Relaxed structures: Li2IrBr2Cl4

Biaxial strain was applied to Li2IrBr2Cl4 in the (001) plane. Positive strain is tensile. Indices refer to the conventional cell of the ordered crystal (P-1). On the hexagonal axes of the simpler crystal in which Cl and Br aren't told apart, (001) is of the type {0001}. The atoms and the rest of the lattice relaxed, so that the only stress is the imposed one.

Li2IrBr2Cl4 (P-1), relaxed in rev-vdW-DF2 (VASP):
{"group": "P-1", "cell": {"a": 6.238, "b": 6.315, "c": 6.696, "alpha": 90.87, "beta": 116.73, "gamma": 119.56}, "sites": [["Br", "2i", 0.1513, 0.912, 0.7427], ["Cl", "2i", 0.1527, 0.7691, 0.2326], ["Cl", "2i", 0.4657, 0.3797, 0.2345], ["Ir", "1a", 0, 0, 0], ["Li", "2i", 0.3256, 0.6396, 0.0082]]}

Li2IrBr2Cl4 (P-1), -1% biaxial strain in the (001) plane, relaxed in r2SCAN+D3(BJ) (VASP):
{"group": "P-1", "cell": {"a": 6.135, "b": 6.22, "c": 6.692, "alpha": 63.29, "beta": 63.76, "gamma": 60.47}, "sites": [["Br", "2i", 0.2407, 0.9136, 0.2557], ["Cl", "2i", 0.0856, 0.3811, 0.7665], ["Cl", "2i", 0.3859, 0.7663, 0.7683], ["Ir", "1a", 0, 0, 0], ["Li", "2i", 0.3141, 0.3609, 0.0079]]}

Li2IrBr2Cl4 (P-1), -1% biaxial strain in the (001) plane, relaxed in rev-vdW-DF2 (VASP):
{"group": "P-1", "cell": {"a": 6.175, "b": 6.252, "c": 6.706, "alpha": 90.85, "beta": 116.37, "gamma": 119.57}, "sites": [["Br", "2i", 0.1528, 0.9121, 0.7423], ["Cl", "2i", 0.1533, 0.7677, 0.233], ["Cl", "2i", 0.4672, 0.3815, 0.2348], ["Ir", "1a", 0, 0, 0], ["Li", "2i", 0.3255, 0.6402, 0.0075]]}

Li2IrBr2Cl4 (P-1), +1% biaxial strain in the (001) plane, relaxed in r2SCAN+D3(BJ) (VASP):
{"group": "P-1", "cell": {"a": 6.259, "b": 6.346, "c": 6.677, "alpha": 62.54, "beta": 63.04, "gamma": 60.47}, "sites": [["Br", "2i", 0.2379, 0.9136, 0.2547], ["Cl", "2i", 0.0858, 0.3778, 0.7673], ["Cl", "2i", 0.382, 0.7692, 0.7691], ["Ir", "1a", 0, 0, 0], ["Li", "2i", 0.3134, 0.3622, 0.0085]]}

Li2IrBr2Cl4 (P-1), +1% biaxial strain in the (001) plane, relaxed in rev-vdW-DF2 (VASP):
{"group": "P-1", "cell": {"a": 6.3, "b": 6.379, "c": 6.686, "alpha": 90.87, "beta": 117.08, "gamma": 119.57}, "sites": [["Br", "2i", 0.1498, 0.9119, 0.7431], ["Cl", "2i", 0.152, 0.7704, 0.2323], ["Cl", "2i", 0.4642, 0.3778, 0.2342], ["Ir", "1a", 0, 0, 0], ["Li", "2i", 0.3258, 0.6389, 0.0091]]}

Li2IrBr2Cl4 (P-1), +2% biaxial strain in the (001) plane, relaxed in r2SCAN+D3(BJ) (VASP):
{"group": "P-1", "cell": {"a": 6.321, "b": 6.409, "c": 6.67, "alpha": 62.18, "beta": 62.7, "gamma": 60.47}, "sites": [["Br", "2i", 0.2363, 0.9136, 0.2544], ["Cl", "2i", 0.0856, 0.3761, 0.7678], ["Cl", "2i", 0.38, 0.7707, 0.7694], ["Ir", "1a", 0, 0, 0], ["Li", "2i", 0.3138, 0.3626, 0.0086]]}

Li2IrBr2Cl4 (P-1), +2% biaxial strain in the (001) plane, relaxed in rev-vdW-DF2 (VASP):
{"group": "P-1", "cell": {"a": 6.362, "b": 6.442, "c": 6.676, "alpha": 90.86, "beta": 117.44, "gamma": 119.57}, "sites": [["Br", "2i", 0.1482, 0.9118, 0.7435], ["Cl", "2i", 0.1513, 0.7716, 0.232], ["Cl", "2i", 0.4627, 0.3758, 0.2341], ["Ir", "1a", 0, 0, 0], ["Li", "2i", 0.326, 0.6381, 0.01]]}

Li2IrBr2Cl4 (P-1), +2% biaxial strain in the (001) plane, other dimensions held, relaxed in r2SCAN+D3(BJ) (VASP):
{"group": "P-1", "cell": {"a": 6.321, "b": 6.409, "c": 6.719, "alpha": 62.54, "beta": 62.99, "gamma": 60.47}, "sites": [["Br", "2i", 0.2361, 0.9152, 0.2527], ["Cl", "2i", 0.0844, 0.375, 0.7701], ["Cl", "2i", 0.3795, 0.7702, 0.7715], ["Ir", "1a", 0, 0, 0], ["Li", "2i", 0.3139, 0.3632, 0.0076]]}

Li2IrBr2Cl4 (P-1), +2% biaxial strain in the (001) plane, other dimensions held, relaxed in rev-vdW-DF2 (VASP):
{"group": "P-1", "cell": {"a": 6.362, "b": 6.442, "c": 6.732, "alpha": 90.84, "beta": 117.13, "gamma": 119.57}, "sites": [["Br", "2i", 0.1494, 0.9134, 0.7452], ["Cl", "2i", 0.1504, 0.7714, 0.2296], ["Cl", "2i", 0.4601, 0.375, 0.2314], ["Ir", "1a", 0, 0, 0], ["Li", "2i", 0.3252, 0.6382, 0.0086]]}
